Relaxed structures: F-43m NiMnSb(100) on Fm-3m TiN(100)

1 cell of NiMnSb(100) on 2 of TiN(100), with [01-1] along [001]; the film is strained by +2.0% and +2.0% in the plane and −2.2% along its normal. The learned potential PET-MAD placed the film on the substrate, for up to three pairs of terminations. DFT then relaxed up to 6 Å on each side of the interface, with the rest of the substrate held and the rest of the film rigid, and the same atoms of each slab alone.

The interface (4 Mn, 12 N, 4 Ni, 4 Sb and 12 Ti atoms), relaxed in r2SCAN+rVV10:
36
Lattice="2.9929 2.9929 0 -2.9929 2.9929 0 0 0 35.84" pbc="T T F"
N -2.991 2.993 6.71
N 0.001 2.993 6.71
Ti -1.496 4.487 6.892
Ti 1.497 4.487 6.892
Ti -0.002 2.991 8.893
Ti 2.991 2.991 8.893
N -1.497 4.488 8.873
N 1.496 4.488 8.873
Ti 1.494 1.496 10.973
N 0 2.992 11.003
Ti 1.494 4.489 10.973
N 0 5.984 11.003
N 1.495 1.496 13.1
Ti -0.001 2.992 13.109
Ti 2.992 2.992 13.122
N 1.495 4.489 13.075
Ti 1.496 1.496 15.226
Ti 1.496 4.489 15.201
N -0.001 2.993 15.266
N 2.992 2.993 15.265
Ti 0 0 17.318
N -1.497 1.497 17.289
N 1.496 1.497 17.281
Ti -0.001 2.993 17.396
Ni 1.496 1.499 19.117
Mn 0 0.003 20.513
Sb 0 2.996 20.48
Ni -1.497 1.5 21.941
Sb 0 0.004 23.396
Mn 0 2.997 23.362
Ni 1.496 1.501 24.828
Mn 0 0.004 26.262
Sb 0 2.997 26.262
Ni -1.496 1.501 27.696
Sb 0 0.004 29.129
Mn 0 2.997 29.129

The strained slab of F-43m NiMnSb(100) alone (4 Mn, 4 Ni and 4 Sb atoms), relaxed in r2SCAN+rVV10:
12
Lattice="2.9929 2.9929 0 -2.9929 2.9929 0 0 0 23.04" pbc="T T F"
Ni 1.496 1.503 6.628
Mn -0.001 0.007 7.943
Sb 0 3 7.864
Ni -1.497 1.503 9.35
Sb -0.001 0.007 10.819
Mn 0 3 10.756
Ni 1.496 1.503 12.237
Mn -0.001 0.006 13.671
Sb -0.001 2.999 13.671
Ni -1.497 1.503 15.105
Sb -0.001 0.006 16.538
Mn -0.001 2.999 16.538

The interface (4 Mn, 12 N, 4 Ni, 4 Sb and 12 Ti atoms), relaxed in r2SCAN+rVV10:
36
Lattice="2.9929 2.9929 0 -2.9929 2.9929 0 0 0 38.4" pbc="T T F"
N -2.991 2.993 7.691
N 0.001 2.993 7.691
Ti -1.496 4.487 7.873
Ti 1.497 4.487 7.873
Ti -0.002 2.991 9.874
Ti 2.991 2.991 9.874
N -1.497 4.488 9.854
N 1.496 4.488 9.854
Ti 1.494 1.496 11.954
N 0 2.992 11.984
Ti 1.494 4.489 11.954
N 0 5.984 11.984
N 1.495 4.489 14.048
N 1.495 1.497 14.075
Ti -0.002 2.993 14.098
Ti 2.992 2.993 14.089
Ti 1.495 4.49 16.149
Ti 1.495 1.497 16.218
N -0.001 2.993 16.23
N 2.992 2.993 16.238
N 1.495 4.49 18.146
Ti -0.001 2.994 18.254
Ti -0.001 0.001 18.356
N 1.496 1.497 18.419
Mn 1.497 1.501 20.586
Sb -1.494 1.502 20.872
Ni 0.002 2.999 22.195
Sb 1.499 1.504 23.616
Mn -1.494 1.503 23.677
Ni 0.003 0.007 25.076
Sb -1.493 1.504 26.516
Mn 1.499 1.504 26.516
Ni 0.003 3.001 27.95
Mn -1.493 1.504 29.384
Sb 1.499 1.504 29.384
Ni 0.003 0.008 30.818

The strained slab of F-43m NiMnSb(100) alone (4 Mn, 4 Ni and 4 Sb atoms), relaxed in r2SCAN+rVV10:
12
Lattice="2.9929 2.9929 0 -2.9929 2.9929 0 0 0 23.04" pbc="T T F"
Sb -1.493 1.499 6.431
Mn 1.5 1.5 6.53
Ni 0.003 2.996 7.934
Mn -1.493 1.5 9.311
Sb 1.499 1.499 9.389
Ni 0.003 0.003 10.807
Sb -1.494 1.5 12.237
Mn 1.499 1.5 12.237
Ni 0.003 2.996 13.671
Mn -1.494 1.5 15.105
Sb 1.499 1.5 15.105
Ni 0.002 0.003 16.538
